Relaxed point defects in Ag2VAsO6 (P-1)

Each is one defect in a periodic cell, named by the atoms that it adds and removes. Nearby atoms may have rearranged, and its site needn't be the most stable one. Unless it was free, the lattice is the bulk crystal's, which may come from another functional.

One Ag vacancy (Ag19As10O60V10, charge -1), loosely relaxed in r2SCAN:
99
Lattice="3.2895 -6.6139 6.4372 9.5306 0.3044 -6.3708 9.7713 6.1699 6.3486" pbc="T T T"
O 9.804 0.225 -4.701
V 7.96 -0.22 -4.648
O 7.99 -1.097 -3.152
Ag 9.525 -2.409 -2.2
O 11.294 2.557 -1.963
O 11.236 -3.785 -1.87
O 3.479 0.108 -1.779
O 9.911 0.142 -1.768
V 8.027 0.609 -1.722
V 14.446 0.628 -1.703
O 6.156 0.091 -1.632
O 12.591 0.116 -1.612
Ag 12.851 -2.438 -1.166
As 4.796 1.02 -1.219
As 11.226 1.05 -1.206
O 14.488 1.809 -0.567
O 8.05 1.749 -0.537
O 8.1 -1.167 -0.445
O 14.545 -1.136 -0.428
O 4.74 1.208 0.477
O 11.173 1.25 0.489
O 11.113 -5.147 0.57
O 4.796 -1.717 0.599
O 11.187 -1.663 0.574
O 17.663 4.769 0.562
As 1.625 -0.991 1.232
As 8.056 -0.963 1.246
As 14.483 -0.967 1.275
Ag 6.465 2.455 1.316
Ag 12.917 2.467 1.331
Ag 6.454 -3.939 1.403
V 4.826 -0.548 1.749
V 11.251 -0.514 1.73
O 6.686 -0.04 1.667
O 13.115 -0.016 1.655
O 2.946 -0.093 1.8
O 9.361 -0.04 1.805
O 15.796 0 1.785
O 14.462 3.93 1.948
O 8.004 -2.469 2.019
Ag 9.769 -3.833 2.147
O 14.417 -2.442 2.059
Ag 9.748 2.532 2.208
Ag 16.219 2.614 2.241
Ag 16.057 -3.877 2.26
O 4.893 -1.418 3.227
O 11.296 -1.377 3.218
O 17.728 -1.331 3.234
O 4.842 1.19 3.184
O 11.287 1.239 3.185
O 17.717 1.286 3.189
O 11.313 4.964 3.167
O 11.24 -5.111 3.274
Ag 12.877 -2.711 3.96
Ag 6.403 3.644 4.119
Ag 12.857 3.694 4.139
Ag 6.392 -2.735 4.213
O 8.152 2.301 4.395
O 14.587 2.331 4.415
O 8.136 -4.084 4.456
O 6.801 -0.129 4.606
O 13.233 -0.095 4.599
O 19.66 -0.034 4.603
V 4.891 -6.029 4.714
O 9.479 -0.128 4.734
O 15.915 -0.092 4.743
V 11.357 0.36 4.659
V 17.794 0.411 4.667
Ag 9.732 -2.642 5.016
Ag 9.689 3.784 5.022
Ag 16.145 3.785 5.038
Ag 16.117 -2.572 5.07
As 8.113 0.789 5.16
As 14.542 0.816 5.175
As 20.958 0.871 5.24
O 4.94 -4.813 5.792
O 11.382 1.528 5.811
O 17.809 1.575 5.822
O 11.416 -1.385 5.923
O 17.857 -1.341 5.944
O 11.445 5.001 5.884
O 8.075 0.991 6.853
O 14.495 1.007 6.866
O 8.121 -1.942 6.974
O 14.526 -1.912 6.972
As 11.363 -1.192 7.614
As 17.807 -1.16 7.641
Ag 9.807 2.211 7.716
O 10.001 -0.266 8.046
V 8.125 -0.772 8.119
V 14.551 -0.76 8.137
O 16.421 -0.265 8.061
O 12.677 -0.285 8.187
O 19.094 -0.247 8.24
O 11.373 3.655 8.325
O 11.311 -2.7 8.384
Ag 13.088 2.309 8.684
O 14.605 0.969 9.549
O 12.796 -0.347 11.156

One V vacancy (Ag20As10O60V9, charge -5), loosely relaxed in r2SCAN:
99
Lattice="3.2895 -6.6139 6.4372 9.5306 0.3044 -6.3708 9.7713 6.1699 6.3486" pbc="T T T"
O 9.858 0.256 -4.747
V 7.944 -0.213 -4.552
O 11.327 -3.767 -2.191
O 11.391 2.525 -2.098
Ag 9.806 -2.112 -2.022
O 3.431 0.088 -1.851
O 9.973 0.137 -1.737
O 6.137 0.017 -1.635
O 12.694 0.127 -1.643
Ag 8.098 1.611 -1.48
As 11.275 1.053 -1.283
Ag 12.854 -2.394 -1.245
As 4.803 0.897 -1.199
O 14.601 1.801 -0.618
O 14.584 -1.093 -0.42
O 8.223 -1.749 -0.31
O 17.673 5.053 0.315
O 11.141 -4.838 0.381
O 11.287 1.269 0.427
O 8.013 2.466 0.392
O 4.646 0.979 0.508
O 4.709 -1.927 0.605
O 11.389 -1.662 0.582
As 1.607 -1.025 1.15
Ag 12.899 2.533 1.189
As 8.136 -1.182 1.254
As 14.527 -0.892 1.274
Ag 6.632 -3.963 1.46
O 6.702 -0.291 1.519
V 4.843 -0.683 1.668
O 9.403 -0.141 1.696
O 13.177 0.042 1.705
Ag 12.789 -3.829 1.824
V 11.301 -0.505 1.757
O 2.95 -0.257 1.845
O 15.813 0.072 1.808
Ag 6.484 2.249 1.87
Ag 9.644 2.492 1.924
O 14.408 3.934 1.851
O 14.512 -2.407 2.007
Ag 16.104 -3.947 2.135
Ag 16.336 2.856 2.249
O 8.082 -2.489 2.356
Ag 9.804 -3.773 2.698
O 11.289 -5.272 2.845
O 17.769 4.713 2.932
O 4.944 1.193 3.124
O 11.223 1.204 3.143
O 11.264 5.061 3.101
O 4.919 -1.448 3.221
O 11.358 -1.372 3.195
O 17.765 -1.245 3.212
O 17.67 1.359 3.175
Ag 12.705 3.638 4.057
Ag 6.38 -2.772 4.266
O 8.181 2.21 4.261
O 14.546 2.387 4.317
Ag 6.573 3.842 4.326
O 6.838 -0.2 4.518
O 13.223 -0.027 4.603
O 19.644 0.074 4.558
V 4.964 0.316 4.617
V 11.354 0.346 4.647
V 17.775 0.441 4.615
V 4.908 -5.986 4.663
O 8.06 -4.12 4.674
O 9.499 -0.218 4.731
O 15.879 -0.06 4.662
Ag 9.545 3.954 4.749
Ag 15.987 -2.508 5.006
Ag 16.086 3.907 4.961
As 8.138 0.731 5.073
As 14.544 0.891 5.111
As 20.981 0.993 5.107
Ag 9.804 -2.848 5.605
O 11.335 1.587 5.721
O 4.946 -4.828 5.827
O 17.721 1.525 5.838
O 11.435 5.015 5.798
O 17.795 -1.339 5.864
O 11.46 -1.252 6.068
O 8.012 1.021 6.75
O 14.58 1.126 6.796
O 14.453 -1.774 6.915
O 8.121 -1.82 6.951
Ag 9.535 2.516 7.372
As 17.79 -1.145 7.567
As 11.388 -1.016 7.744
O 16.414 -0.242 8.003
O 9.987 -0.071 8.038
V 8.169 -0.657 8.114
V 14.529 -0.633 8.083
O 12.729 -0.016 8.138
O 19.056 -0.244 8.175
O 11.268 3.595 8.168
Ag 13.125 2.403 8.523
O 11.423 -2.281 8.842
O 14.682 1.082 9.535
O 12.81 -0.26 11.04

One V vacancy (Ag20As10O60V9, charge -4, atomic moments summing to 0.9 μB), loosely relaxed in r2SCAN:
99
Lattice="3.2895 -6.6139 6.4372 9.5306 0.3044 -6.3708 9.7713 6.1699 6.3486" pbc="T T T"
O 9.845 0.256 -4.748
V 7.939 -0.215 -4.574
O 11.323 -3.759 -2.175
O 11.372 2.558 -2.071
Ag 9.802 -2.091 -2.002
O 3.453 0.115 -1.842
O 9.949 0.19 -1.7
V 14.491 0.627 -1.745
O 6.157 0.084 -1.595
O 12.673 0.143 -1.638
Ag 8.074 1.449 -1.536
As 11.281 1.088 -1.257
Ag 12.86 -2.395 -1.24
As 4.795 0.945 -1.174
O 14.591 1.805 -0.607
O 14.578 -1.09 -0.429
O 8.195 -1.679 -0.323
O 8.031 2.302 0.288
O 17.64 5.046 0.317
O 11.132 -4.862 0.38
O 4.656 1.035 0.53
O 11.287 1.288 0.452
O 4.725 -1.887 0.609
O 11.367 -1.651 0.572
As 1.607 -1.016 1.161
Ag 12.925 2.525 1.22
As 8.119 -1.152 1.257
As 14.527 -0.901 1.267
Ag 6.595 -3.956 1.437
O 6.702 -0.244 1.551
V 4.84 -0.654 1.686
O 9.401 -0.133 1.711
O 13.181 0.036 1.704
Ag 12.789 -3.823 1.771
V 11.3 -0.505 1.758
O 2.947 -0.23 1.841
O 15.83 0.047 1.795
Ag 6.497 2.312 1.87
Ag 9.652 2.494 1.914
O 14.432 3.936 1.863
O 14.506 -2.414 1.997
Ag 16.09 -3.944 2.168
O 8.055 -2.486 2.326
Ag 16.344 2.845 2.26
Ag 9.761 -3.789 2.547
O 11.273 -5.232 2.827
O 17.778 4.743 2.936
O 4.933 1.2 3.139
O 11.233 1.203 3.146
O 11.276 5.05 3.122
O 4.908 -1.436 3.226
O 11.358 -1.378 3.192
O 17.778 -1.257 3.211
O 17.677 1.355 3.171
Ag 12.711 3.631 4.069
O 8.194 2.214 4.249
Ag 6.383 -2.754 4.253
O 14.547 2.388 4.339
Ag 6.602 3.852 4.392
O 6.835 -0.185 4.526
O 19.648 0.068 4.546
O 13.227 -0.041 4.602
V 11.359 0.34 4.638
V 17.78 0.452 4.62
V 4.908 -5.989 4.666
O 8.082 -4.079 4.678
O 9.502 -0.217 4.722
O 15.887 -0.052 4.673
Ag 9.568 3.93 4.798
Ag 15.994 -2.49 5.018
Ag 16.063 3.939 4.954
As 8.146 0.736 5.07
As 14.54 0.885 5.12
As 20.982 0.987 5.101
Ag 9.883 -2.883 5.473
O 11.347 1.564 5.731
O 4.942 -4.826 5.822
O 17.741 1.548 5.832
O 11.444 5.021 5.808
O 17.806 -1.325 5.872
O 11.446 -1.289 6.05
O 8.029 1.019 6.749
O 14.555 1.1 6.809
O 14.447 -1.81 6.938
O 8.173 -1.853 6.961
Ag 9.586 2.457 7.415
As 17.791 -1.145 7.576
As 11.37 -1.033 7.723
O 16.406 -0.251 8.003
O 9.99 -0.074 8.041
V 8.172 -0.684 8.112
V 14.528 -0.659 8.094
O 19.051 -0.237 8.196
O 12.711 -0.067 8.162
O 11.272 3.609 8.19
Ag 13.112 2.383 8.522
O 11.353 -2.38 8.726
O 14.669 1.07 9.536
O 12.809 -0.274 11.046

One As vacancy (Ag20As9O60V10, charge -5), loosely relaxed in r2SCAN:
99
Lattice="3.2895 -6.6139 6.4372 9.5306 0.3044 -6.3708 9.7713 6.1699 6.3486" pbc="T T T"
O 9.786 0.142 -4.709
Ag 12.983 2.568 -3.867
O 7.95 -1.188 -3.185
Ag 15.447 3.596 -2.295
Ag 9.468 -2.492 -2.194
O 11.274 -3.777 -1.85
O 10.964 2.72 -1.943
O 3.492 0.029 -1.841
O 6.136 0.039 -1.732
O 9.82 0.195 -1.742
V 7.986 0.59 -1.72
O 12.435 0.31 -1.639
V 14.418 0.517 -1.555
As 4.794 0.983 -1.272
As 11.089 1.225 -1.204
Ag 12.729 -2.284 -0.985
O 14.376 -0.958 -0.709
O 7.89 1.761 -0.581
O 14.528 1.89 -0.592
O 8.103 -1.159 -0.471
O 4.705 -1.683 0.322
O 4.752 1.143 0.408
O 11.031 1.374 0.494
O 17.612 4.775 0.525
O 11.222 -5.103 0.583
O 11.034 -1.651 0.587
As 1.606 -1.083 1.205
As 8.108 -1 1.244
Ag 6.286 2.494 1.332
Ag 13.036 -3.959 1.415
Ag 13.286 2.15 1.471
Ag 6.573 -3.99 1.633
O 14.848 -2.913 1.598
O 6.653 -0.226 1.634
O 12.919 0.005 1.558
V 4.829 -0.764 1.71
V 11.285 -0.402 1.689
V 17.654 5.903 1.719
V 17.556 -0.351 1.799
O 2.931 -0.225 1.764
O 9.281 0.059 1.816
O 8.221 -2.528 1.943
O 15.944 0.096 1.86
Ag 9.557 2.504 2.041
Ag 16.094 2.465 2.148
O 14.425 3.98 2.05
Ag 10.303 -3.363 2.374
O 4.871 -1.913 2.913
Ag 14.262 -1.365 2.915
O 4.852 0.789 3.095
O 11.218 -5.195 3.21
O 11.228 1.39 3.233
O 11.296 4.933 3.153
O 11.282 -1.211 3.277
O 17.818 1.429 3.315
O 17.763 -1.187 3.356
Ag 12.768 3.584 4.137
O 8.014 2.34 4.325
O 8.042 -4.1 4.449
O 13.289 -0.051 4.536
O 14.599 2.375 4.457
O 6.829 -0.159 4.622
V 11.338 0.354 4.589
O 19.695 -0.056 4.704
O 9.47 -0.03 4.745
V 17.823 0.404 4.678
O 15.916 -0.015 4.779
Ag 9.561 3.803 4.895
Ag 9.61 -2.58 5.029
Ag 15.95 -2.52 4.965
As 8.067 0.841 5.126
As 14.542 0.867 5.227
As 20.994 0.871 5.239
Ag 16.184 3.725 5.176
O 5.016 -4.962 5.807
O 11.51 1.433 5.85
O 11.36 -1.378 5.935
O 17.824 1.467 5.95
O 11.387 4.891 5.854
Ag 6.388 -2.931 5.965
O 17.791 -1.411 5.971
O 8.074 1.108 6.815
O 14.584 -1.878 6.941
O 14.468 1.035 6.912
O 8.193 -1.851 6.989
Ag 9.87 2.21 7.478
As 11.265 -1.155 7.609
As 17.765 -1.168 7.645
V 14.513 -0.76 8.13
O 16.405 -0.244 8.082
O 10.022 -0.125 8.095
O 12.672 -0.365 8.186
O 19.085 -0.248 8.181
O 11.311 3.58 8.331
O 11.153 -2.661 8.389
Ag 13.172 2.418 8.814
O 14.618 0.921 9.544
V 14.71 0.036 11.014
O 12.805 -0.364 11.135

One As vacancy (Ag20As9O60V10, charge -4, atomic moments summing to 0.9 μB), loosely relaxed in r2SCAN:
99
Lattice="3.2895 -6.6139 6.4372 9.5306 0.3044 -6.3708 9.7713 6.1699 6.3486" pbc="T T T"
O 9.786 0.18 -4.711
Ag 12.882 2.506 -3.932
O 7.949 -1.168 -3.18
Ag 9.45 -2.492 -2.221
O 11.086 2.67 -2.031
O 11.243 -3.782 -1.873
O 3.487 0.064 -1.818
O 9.826 0.21 -1.76
O 6.136 0.088 -1.711
O 12.445 0.237 -1.673
V 7.993 0.62 -1.723
V 14.434 0.484 -1.566
As 4.787 1.022 -1.259
As 11.13 1.19 -1.227
Ag 12.692 -2.278 -1.046
O 14.369 -0.99 -0.704
O 7.929 1.795 -0.587
O 14.489 1.85 -0.598
O 8.099 -1.129 -0.482
O 4.725 -1.635 0.328
O 4.738 1.203 0.425
O 11.081 1.37 0.465
O 17.64 4.77 0.534
O 11.194 -5.098 0.57
O 11.038 -1.69 0.608
As 1.603 -1.053 1.205
As 8.102 -0.967 1.229
Ag 6.358 2.474 1.324
Ag 12.986 -3.953 1.411
Ag 13.304 2.124 1.486
Ag 6.559 -3.988 1.623
O 14.781 -2.859 1.639
O 6.665 -0.16 1.63
O 12.931 -0.027 1.57
V 4.843 -0.713 1.712
V 11.277 -0.437 1.7
V 17.652 5.908 1.717
V 17.549 -0.387 1.811
O 2.931 -0.182 1.756
O 9.304 0.067 1.794
O 8.177 -2.495 1.933
O 15.923 0.045 1.878
Ag 9.606 2.506 2.06
O 14.429 3.967 2.055
Ag 16.112 2.461 2.175
Ag 10.175 -3.434 2.352
O 4.884 -1.855 2.921
Ag 14.23 -1.324 2.877
O 4.845 0.837 3.102
O 11.223 -5.17 3.202
O 11.24 1.361 3.228
O 11.304 4.956 3.174
O 11.273 -1.241 3.272
O 17.804 1.383 3.308
O 17.749 -1.236 3.357
Ag 5.951 3.278 4.079
Ag 12.779 3.599 4.145
O 8.027 2.333 4.355
O 8.026 -4.064 4.455
O 13.298 -0.064 4.522
O 14.605 2.368 4.464
O 6.835 -0.165 4.628
V 11.336 0.345 4.602
O 19.687 -0.075 4.702
V 17.82 0.382 4.69
O 9.474 -0.038 4.758
O 15.91 -0.046 4.778
Ag 9.577 3.803 4.9
Ag 9.632 -2.582 5.027
Ag 15.969 -2.526 4.987
As 8.072 0.833 5.15
As 14.547 0.859 5.227
As 20.979 0.87 5.226
Ag 16.179 3.747 5.164
O 5.001 -4.943 5.838
O 11.521 1.431 5.848
Ag 6.386 -2.914 5.933
O 11.379 -1.38 5.936
O 17.81 1.462 5.941
O 11.388 4.914 5.856
O 17.786 -1.42 5.979
O 8.065 1.079 6.841
O 14.468 1.023 6.911
O 8.177 -1.896 7.012
O 14.575 -1.891 6.963
Ag 9.889 2.181 7.514
As 11.279 -1.165 7.614
As 17.76 -1.179 7.655
V 14.512 -0.758 8.138
O 10.013 -0.16 8.093
O 16.405 -0.247 8.091
O 12.671 -0.355 8.197
O 19.084 -0.256 8.178
O 11.315 3.609 8.327
O 11.191 -2.675 8.39
Ag 13.19 2.453 8.807
O 14.614 0.945 9.561
V 14.702 0.063 11.03
O 12.802 -0.352 11.14

One interstitial O atom (Ag20As10O61V10, charge -2), loosely relaxed in r2SCAN:
101
Lattice="3.2895 -6.6139 6.4372 9.5306 0.3044 -6.3708 9.7713 6.1699 6.3486" pbc="T T T"
O 9.785 0.192 -4.637
O 7.932 -1.125 -3.083
Ag 9.482 -2.438 -2.157
O 11.179 -3.8 -1.963
O 3.536 -0.136 -1.963
O 11.232 2.548 -1.957
O 9.858 0.101 -1.753
V 7.848 0.606 -1.68
V 14.425 0.655 -1.691
O 12.565 0.153 -1.609
O 6.067 0.253 -1.53
Ag 12.745 -2.315 -1.326
As 11.151 1.028 -1.213
O 8.102 1.803 -0.565
O 14.491 1.809 -0.523
O 8.042 -1.135 -0.417
O 14.499 -1.096 -0.402
O 4.806 1.166 0.532
O 11.141 1.223 0.493
O 11.09 -5.253 0.578
O 11.21 -1.693 0.64
O 17.667 4.671 0.646
O 4.811 -1.733 0.652
As 1.62 -0.989 1.246
Ag 6.515 2.439 1.217
Ag 12.821 2.528 1.222
As 8.038 -0.963 1.274
As 14.458 -0.924 1.289
Ag 6.399 -3.89 1.368
Ag 12.768 -3.918 1.625
O 6.699 -0.024 1.739
O 13.095 0.01 1.704
V 17.674 5.889 1.746
V 4.83 -0.52 1.756
V 11.237 -0.511 1.773
O 2.935 -0.084 1.819
O 9.362 -0.062 1.836
O 15.778 -0.024 1.865
O 14.425 3.875 1.893
Ag 16.085 -3.873 2.032
O 7.973 -2.473 2.027
O 14.4 -2.424 2.063
Ag 9.624 -3.948 2.208
Ag 9.787 2.556 2.247
Ag 16.197 2.566 2.27
O 11.204 -5.161 3.247
O 4.837 1.248 3.226
O 11.282 1.242 3.218
O 17.738 1.24 3.19
O 11.346 5.067 3.216
O 4.881 -1.359 3.259
O 11.302 -1.371 3.258
O 17.761 -1.362 3.27
Ag 6.401 3.581 4.089
Ag 12.917 3.697 4.14
Ag 6.325 -2.763 4.302
Ag 12.747 -2.751 4.308
O 8.174 -4.099 4.368
O 8.146 2.263 4.41
O 14.609 2.281 4.391
O 6.78 -0.144 4.631
O 13.224 -0.109 4.641
O 19.728 0.098 4.692
V 11.355 0.358 4.688
V 17.966 0.414 4.714
O 9.473 -0.15 4.755
O 15.943 -0.152 4.762
Ag 16.094 -2.537 4.898
Ag 16.02 3.921 4.948
Ag 9.666 -2.661 5.047
Ag 9.662 3.755 5.061
As 7.741 -5.507 5.248
As 8.101 0.758 5.185
As 14.591 0.772 5.159
As 21.28 0.909 5.244
O 6.032 -4.842 5.591
O 3.724 -4.946 5.693
O 11.351 1.515 5.848
O 17.786 1.589 5.848
O 11.383 -1.418 5.931
O 17.917 -1.358 5.921
O 11.425 5.052 5.902
O 8.06 0.964 6.876
O 14.505 0.993 6.853
O 14.524 -1.979 7.046
O 8.084 -1.931 7.015
As 11.366 -1.215 7.628
As 17.794 -1.206 7.611
Ag 9.775 2.194 7.798
O 16.423 -0.277 7.985
V 14.567 -0.737 8.123
O 10.009 -0.297 8.065
O 12.691 -0.287 8.115
V 8.126 -0.771 8.179
O 19.067 -0.328 8.285
O 11.373 3.649 8.313
O 11.327 -2.729 8.385
Ag 13.111 2.34 8.66
O 14.595 0.959 9.508
O 12.722 -0.624 10.864
V 14.657 0.138 11.022

One interstitial O atom (Ag20As10O61V10, charge -1, atomic moments summing to 0.9 μB), loosely relaxed in r2SCAN:
101
Lattice="3.2895 -6.6139 6.4372 9.5306 0.3044 -6.3708 9.7713 6.1699 6.3486" pbc="T T T"
V 7.898 -0.265 -4.606
O 9.786 0.196 -4.627
O 7.891 -1.128 -3.102
Ag 9.392 -2.461 -2.243
O 3.526 -0.101 -1.994
O 11.28 2.486 -1.955
O 11.169 -3.658 -1.916
O 9.832 0.078 -1.737
V 7.844 0.604 -1.66
V 14.406 0.596 -1.678
O 12.534 0.026 -1.609
O 6.05 0.247 -1.531
Ag 12.813 -2.361 -1.316
As 11.153 0.97 -1.206
O 8.078 1.791 -0.535
O 14.413 1.753 -0.516
O 8.011 -1.15 -0.419
O 14.486 -1.163 -0.396
O 11.157 1.183 0.495
O 11.117 -5.186 0.601
O 4.801 1.143 0.554
O 17.673 4.709 0.62
O 4.795 -1.755 0.654
O 11.236 -1.729 0.65
As 1.615 -0.991 1.237
Ag 6.419 -3.906 1.328
As 8.032 -0.982 1.272
As 14.461 -0.955 1.305
Ag 6.515 2.42 1.266
Ag 12.812 2.516 1.254
Ag 12.799 -3.939 1.699
O 13.103 -0.022 1.717
V 4.823 -0.559 1.778
V 11.241 -0.547 1.779
O 2.936 -0.115 1.84
O 6.69 -0.061 1.769
O 9.365 -0.092 1.827
O 15.786 -0.04 1.839
O 14.429 3.891 1.874
O 7.977 -2.492 2.028
Ag 16.112 -3.888 2.055
O 14.425 -2.449 2.092
Ag 9.766 2.518 2.234
Ag 9.623 -3.947 2.261
Ag 16.171 2.558 2.267
O 4.815 1.184 3.241
O 11.279 1.217 3.206
O 17.727 1.265 3.189
O 11.342 5.116 3.223
O 11.206 -5.158 3.271
O 4.863 -1.429 3.274
O 11.309 -1.399 3.269
O 17.786 -1.333 3.28
Ag 6.382 3.57 4.101
Ag 12.892 3.712 4.129
Ag 6.463 -2.69 4.233
Ag 12.821 -2.74 4.337
O 8.17 -4.088 4.423
O 8.134 2.263 4.41
O 14.576 2.28 4.381
V 4.924 -5.977 4.641
O 13.226 -0.135 4.63
O 6.767 -0.155 4.667
O 19.762 0.2 4.681
V 11.352 0.344 4.68
V 17.962 0.446 4.706
O 9.467 -0.153 4.757
O 15.947 -0.143 4.755
Ag 16.098 -2.536 4.896
Ag 15.977 3.926 4.945
Ag 9.625 3.826 4.989
Ag 9.712 -2.684 5.079
As 14.58 0.765 5.137
As 8.099 0.758 5.187
As 7.751 -5.516 5.273
As 21.264 1.007 5.268
O 6.016 -4.859 5.627
O 3.682 -4.725 5.669
O 11.374 1.507 5.834
O 17.77 1.618 5.838
O 11.399 -1.418 5.942
O 17.938 -1.328 5.901
O 11.421 5.085 5.894
O 14.498 0.976 6.839
O 8.061 0.968 6.879
O 8.116 -1.943 7.028
O 14.526 -2.003 7.058
As 11.368 -1.21 7.637
As 17.801 -1.191 7.593
Ag 9.762 2.228 7.703
O 16.418 -0.273 7.965
V 14.57 -0.74 8.1
O 10.018 -0.276 8.064
O 12.698 -0.284 8.131
V 8.143 -0.768 8.173
O 19.068 -0.291 8.252
O 11.355 3.638 8.292
O 11.331 -2.719 8.405
Ag 13.093 2.296 8.432
O 14.619 1.033 9.516
O 12.773 -0.499 10.937

One interstitial Ag atom (Ag21As10O60V10, charge +1), relaxed in r2SCAN:
101
Lattice="3.2895 -6.6139 6.4372 9.5306 0.3044 -6.3708 9.7713 6.1699 6.3486" pbc="T T T"
O 9.803 0.174 -4.753
O 7.996 -1.267 -3.186
Ag 9.56 -2.524 -2.269
O 11.275 2.503 -2.064
O 11.312 -3.837 -1.969
O 3.536 0.059 -1.867
O 9.952 0.03 -1.8
V 14.495 0.635 -1.756
O 12.631 0.094 -1.665
V 8.066 0.457 -1.673
O 6.197 0.015 -1.607
Ag 12.826 -2.34 -1.356
As 4.834 0.979 -1.268
As 11.248 0.996 -1.287
O 8.14 1.658 -0.567
O 14.511 1.812 -0.616
O 14.576 -1.119 -0.479
O 8.139 -1.22 -0.44
O 4.733 1.185 0.424
O 11.171 1.258 0.406
O 11.191 -5.154 0.482
O 11.183 -1.615 0.529
O 17.674 4.679 0.53
O 4.794 -1.747 0.582
Ag 13.099 -4.014 1.153
As 1.655 -1.033 1.198
As 14.481 -0.932 1.217
Ag 9.388 -3.988 1.294
As 8.053 -0.944 1.251
Ag 6.463 2.427 1.267
Ag 12.912 2.496 1.273
Ag 6.312 -3.864 1.5
V 11.246 -0.419 1.637
O 6.68 -0.019 1.61
O 13.117 0.024 1.572
V 4.821 -0.561 1.715
V 17.712 5.816 1.711
O 2.947 -0.106 1.79
O 9.36 0.008 1.762
O 15.775 -0.011 1.823
O 14.464 3.921 1.941
O 14.413 -2.437 1.979
O 7.993 -2.436 2.052
Ag 16.149 -3.825 2.172
Ag 9.729 2.553 2.195
Ag 16.191 2.562 2.205
O 4.86 1.196 3.136
O 11.317 1.315 3.139
O 11.371 4.969 3.146
O 11.272 -5.329 3.24
Ag 11.311 -3.284 3.199
O 4.929 -1.421 3.196
O 17.737 -1.339 3.234
O 11.325 -1.24 3.165
O 17.708 1.253 3.179
Ag 6.446 3.648 4.107
Ag 12.89 3.661 4.132
Ag 6.455 -2.725 4.267
O 8.194 -4.142 4.382
O 8.186 2.308 4.379
O 14.617 2.293 4.381
O 6.838 -0.121 4.548
O 13.235 -0.113 4.586
O 19.678 -0.067 4.578
V 11.379 0.41 4.595
V 17.78 0.368 4.644
O 9.51 -0.107 4.719
O 15.92 -0.14 4.743
Ag 16.242 -2.671 4.914
Ag 9.749 3.748 5.013
As 8.132 0.802 5.142
As 21.011 0.815 5.127
Ag 16.169 3.713 5.053
Ag 13.127 -2.659 5.229
Ag 9.462 -2.506 5.181
As 14.558 0.792 5.155
O 5.055 -4.891 5.779
O 17.796 1.543 5.805
O 11.421 1.558 5.768
O 11.394 -1.392 5.929
O 17.88 -1.379 5.906
O 11.506 4.97 5.852
O 8.051 0.969 6.837
O 14.491 0.977 6.848
O 8.041 -1.953 6.987
O 14.581 -1.946 6.96
As 11.352 -1.196 7.634
As 17.812 -1.196 7.599
Ag 9.814 2.194 7.64
O 9.988 -0.267 8.021
O 16.452 -0.259 8.012
V 8.106 -0.769 8.127
V 14.596 -0.764 8.116
O 12.694 -0.329 8.183
O 19.136 -0.289 8.166
O 11.379 3.627 8.303
O 11.273 -2.722 8.366
Ag 13.092 2.256 8.576
O 14.636 0.947 9.514
V 14.738 0.083 11.001
O 12.856 -0.406 11.12

One interstitial V atom (Ag20As10O60V11, charge +5), loosely relaxed in r2SCAN:
101
Lattice="3.2895 -6.6139 6.4372 9.5306 0.3044 -6.3708 9.7713 6.1699 6.3486" pbc="T T T"
O 9.773 0.167 -4.76
O 8.005 -1.072 -3.098
Ag 9.537 -2.421 -2.149
O 3.488 0.082 -1.864
O 9.966 0.121 -1.855
O 11.277 -3.781 -1.843
V 8.054 0.633 -1.788
O 11.439 2.548 -1.818
O 12.673 -0.029 -1.665
O 6.187 0.155 -1.671
As 11.327 0.953 -1.345
Ag 12.813 -2.518 -0.954
O 8.138 1.765 -0.562
O 8.113 -1.135 -0.476
O 14.712 -1.584 -0.293
O 14.537 1.186 -0.263
O 4.685 1.257 0.334
O 4.698 -1.65 0.419
O 11.249 1.106 0.426
O 11.131 -5.165 0.569
O 10.972 -1.58 0.592
O 17.576 4.644 0.648
As 14.684 -0.224 0.682
Ag 6.53 -3.929 1.166
As 1.619 -1.041 1.208
As 7.906 -0.955 1.185
Ag 6.568 2.475 1.228
Ag 12.698 2.701 1.236
V 4.711 -0.385 1.405
O 6.576 0.061 1.504
Ag 12.999 -4.092 1.582
V 10.951 -0.294 1.578
O 13.185 -0.208 1.638
O 2.914 -0.035 1.724
V 17.653 5.887 1.712
O 9.218 -0.031 1.869
O 14.413 3.923 1.901
O 7.878 -2.402 2.039
O 15.749 -0.184 1.977
Ag 9.622 -3.885 2.121
Ag 16.274 2.663 2.154
O 14.154 -2.536 2.709
Ag 10.047 2.838 2.669
O 11.547 -1.563 3.144
O 4.911 -1.16 3.084
V 13.22 -1.243 3.113
O 17.714 1.235 3.145
O 11.326 4.991 3.132
O 11.276 -5.071 3.227
O 11.304 1.014 3.156
O 17.773 -1.372 3.284
O 4.783 1.501 3.317
Ag 6.086 -2.966 3.866
Ag 6.551 3.715 4.081
Ag 12.883 3.716 4.144
O 8.082 -4.027 4.333
V 4.946 0.191 4.256
O 14.602 2.307 4.287
O 6.8 -0.097 4.44
O 8.203 2.309 4.439
O 13.337 -0.123 4.582
O 19.701 -0.041 4.567
V 17.854 0.424 4.668
O 9.453 -0.137 4.757
O 15.976 -0.109 4.775
V 11.24 0.327 4.777
Ag 16.145 3.862 4.805
As 8.074 -5.553 5.038
Ag 16.342 -2.646 5.009
Ag 9.589 -2.59 5.121
As 8.06 0.793 5.162
As 14.677 0.886 5.175
As 20.987 0.853 5.22
Ag 9.644 3.74 5.363
O 11.345 1.594 5.766
O 17.891 1.627 5.778
O 4.977 -4.92 5.887
O 11.442 -1.289 5.947
O 17.915 -1.31 5.928
O 11.485 4.95 5.86
Ag 12.948 -3.219 5.995
O 7.94 0.855 6.846
O 14.455 1.091 6.833
O 14.478 -1.82 6.947
O 8.093 -2.074 7.058
As 17.788 -1.157 7.62
Ag 6.45 -3.687 7.66
As 11.409 -1.129 7.682
O 9.983 -0.29 8.035
O 16.42 -0.211 8.01
Ag 9.769 2.128 7.968
V 8.154 -0.846 8.176
V 14.572 -0.67 8.151
O 12.685 -0.171 8.221
O 11.466 -2.7 8.313
O 19.084 -0.262 8.257
O 11.404 3.642 8.344
Ag 13.142 2.385 8.804
O 14.604 0.985 9.594
V 14.662 0.087 11.075
O 12.819 -0.394 11.183
